Relaxed point defects in Rb2Li3GaO4 (Ibam)

Each is one defect in a periodic cell, named by the atoms that it adds and removes. Nearby atoms may have rearranged, and its site needn't be the most stable one. Unless it was free, the lattice is the bulk crystal's, which may come from another functional.

One interstitial H atom (Ga6HLi18O24Rb12, charge +1), loosely relaxed in r2SCAN:
61
Lattice="0 9.716 0 7.3357 4.858 -5.6903 -7.3357 4.858 -5.6903" pbc="T T T"
H 1.074 10.781 -10.486
O -1.172 8.535 -9.469
O 1.149 10.855 -9.539
O -1.306 13.413 -9.448
O 1.291 15.728 -9.441
Li -2.478 9.711 -8.555
Li -2.461 7.376 -8.506
Li 2.455 7.367 -8.543
Ga -0.077 9.63 -8.502
Li 2.479 9.672 -8.516
Li -2.47 12.051 -8.545
Li 2.51 12.095 -8.508
Li -0.063 12.294 -8.498
Ga -2.451 14.562 -8.515
Li -0.001 14.568 -8.548
Ga 2.449 14.569 -8.549
Li -0.005 16.859 -8.546
O 1.161 8.592 -7.653
O -1.107 10.885 -7.667
O 1.294 13.376 -7.663
O -3.724 8.571 -7.601
O 3.697 10.875 -7.639
O -3.575 13.39 -7.593
O -1.283 15.723 -7.618
O 3.573 15.73 -7.615
Rb 1.168 6.094 -5.679
Rb -3.647 6.151 -5.719
Rb 5.841 6.158 -5.725
Rb 3.499 8.531 -5.657
Rb -6.211 8.58 -5.717
Rb -3.487 10.915 -5.681
Rb 6.122 10.986 -5.681
Rb -5.969 13.11 -5.723
Rb -1.146 13.327 -5.654
Rb 3.721 13.284 -5.667
Rb -1.234 8.439 -5.593
Rb 1.263 11.007 -5.595
O -3.601 3.702 -3.755
O 3.582 6.01 -3.757
O -3.725 8.554 -3.755
O 1.283 3.67 -3.697
O -1.296 6.02 -3.743
O 1.153 8.594 -3.671
O -1.123 10.882 -3.669
O 3.707 10.871 -3.687
Li -0.021 2.536 -2.763
Ga -2.454 4.865 -2.838
Li -0.009 4.863 -2.828
Ga 2.441 4.853 -2.825
Li -0.004 7.192 -2.817
Li -2.435 7.386 -2.827
Li 2.447 7.38 -2.836
Li -2.444 9.71 -2.816
Li 2.436 12.047 -2.761
Li -2.455 12.056 -2.831
Ga 0.002 9.722 -2.723
Li 2.447 9.707 -2.742
O -1.32 3.719 -1.903
O 1.292 6.014 -1.921
O -1.173 8.539 -1.887
O 1.129 10.853 -1.72

One interstitial H atom (Ga6HLi18O24Rb12, charge -1), loosely relaxed in r2SCAN:
61
Lattice="0 9.716 0 7.3357 4.858 -5.6903 -7.3357 4.858 -5.6903" pbc="T T T"
H 1.131 8.549 -9.524
O -1.317 8.527 -9.403
O 1.175 11.01 -9.417
O -1.282 13.412 -9.444
O 1.269 15.627 -9.436
Ga 0.115 9.58 -8.652
Li 2.334 7.448 -8.622
Li 2.433 9.686 -8.626
Li -0.002 16.908 -8.608
Li -2.485 7.378 -8.491
Li -2.414 9.712 -8.493
Li -2.403 12.02 -8.542
Li 2.454 12.048 -8.492
Li 0.013 12.184 -8.505
Li 0.001 14.535 -8.491
Ga -2.44 14.564 -8.548
Ga 2.444 14.561 -8.485
O -1.105 10.824 -7.688
O -3.591 13.398 -7.661
O -3.786 8.554 -7.564
O 3.769 10.875 -7.618
O -1.307 15.71 -7.613
O 3.592 15.751 -7.622
O 1.309 13.42 -7.534
O 1.101 8.614 -7.277
Rb -5.948 13.295 -6.106
Rb -1.315 8.474 -5.755
Rb 1.285 10.99 -5.755
Rb 1.133 6.15 -5.7
Rb -6.231 8.447 -5.655
Rb 3.578 8.453 -5.723
Rb -1.131 13.315 -5.688
Rb 3.73 13.294 -5.656
Rb -3.756 6.136 -5.646
Rb 6.041 6.076 -5.627
Rb -3.598 10.965 -5.637
Rb 6.244 11.038 -5.648
O -3.509 3.695 -3.762
O -1.273 6.024 -3.756
O 3.595 6.003 -3.752
O -1.174 10.896 -3.776
O 3.735 10.873 -3.75
O 1.293 3.703 -3.747
O -3.738 8.558 -3.721
O 1.148 8.562 -3.74
Li -0.004 7.197 -2.885
Li 2.474 7.371 -2.916
Ga -0.021 9.741 -2.89
Li 2.447 9.729 -2.901
Li -0.005 2.544 -2.843
Ga -2.415 4.867 -2.832
Li 0.016 4.867 -2.84
Ga 2.45 4.852 -2.834
Li -2.441 7.393 -2.85
Li -2.462 9.728 -2.838
Li -2.46 12.062 -2.824
Li 2.426 12.051 -2.847
O 1.294 6.028 -1.958
O -1.156 8.576 -1.965
O 1.139 10.889 -1.977
O -1.265 3.714 -1.904

One interstitial H atom (Ga6HLi18O24Rb12, atomic moments summing to 0.7 μB), loosely relaxed in r2SCAN:
61
Lattice="0 9.716 0 7.3357 4.858 -5.6903 -7.3357 4.858 -5.6903" pbc="T T T"
H 1.037 10.729 -10.111
O 1.518 11.31 -9.494
O -1.367 8.313 -9.358
O -1.277 13.379 -9.436
O 1.269 15.731 -9.438
Ga -0.126 9.551 -8.719
Li 2.404 7.437 -8.56
Li -2.423 11.979 -8.564
Li -2.502 9.626 -8.513
Li 2.421 9.802 -8.502
Li 0.052 12.231 -8.504
Ga -2.449 14.502 -8.51
Li 0.005 14.536 -8.504
Ga 2.453 14.629 -8.516
Li -0.072 16.823 -8.504
Li -2.553 7.275 -8.423
Li 2.631 12.206 -8.404
O 1.112 8.592 -7.679
O -1.115 10.807 -7.717
O -3.809 8.528 -7.56
O 3.768 10.91 -7.551
O -3.591 13.33 -7.613
O 1.339 13.461 -7.557
O -1.314 15.635 -7.55
O 3.578 15.807 -7.608
Rb 5.87 6.203 -5.777
Rb -5.937 13.12 -5.799
Rb 1.143 6.087 -5.671
Rb -3.685 6.156 -5.699
Rb -1.237 8.443 -5.7
Rb 3.513 8.518 -5.68
Rb -6.208 8.555 -5.706
Rb -3.518 10.905 -5.684
Rb 1.248 10.98 -5.721
Rb -1.157 13.343 -5.654
Rb 6.144 10.978 -5.645
Rb 3.757 13.275 -5.63
O 3.576 5.961 -3.757
O 1.266 3.672 -3.741
O -3.623 3.765 -3.746
O -1.299 6.041 -3.742
O -3.672 8.644 -3.7
O 1.146 8.557 -3.733
O 3.701 10.806 -3.686
O -1.145 10.894 -3.728
Li 2.458 7.344 -2.866
Li -2.479 12.097 -2.855
Li -0.023 2.53 -2.811
Ga 2.416 4.826 -2.827
Ga -2.46 4.898 -2.82
Li -0.022 4.863 -2.839
Li 0.003 7.194 -2.832
Li -2.386 7.43 -2.829
Ga 0.001 9.722 -2.817
Li 2.437 9.677 -2.786
Li -2.432 9.762 -2.797
Li 2.394 12.009 -2.812
O -1.316 3.719 -1.932
O 1.279 6.008 -1.943
O -1.141 8.571 -1.9
O 1.137 10.858 -1.866
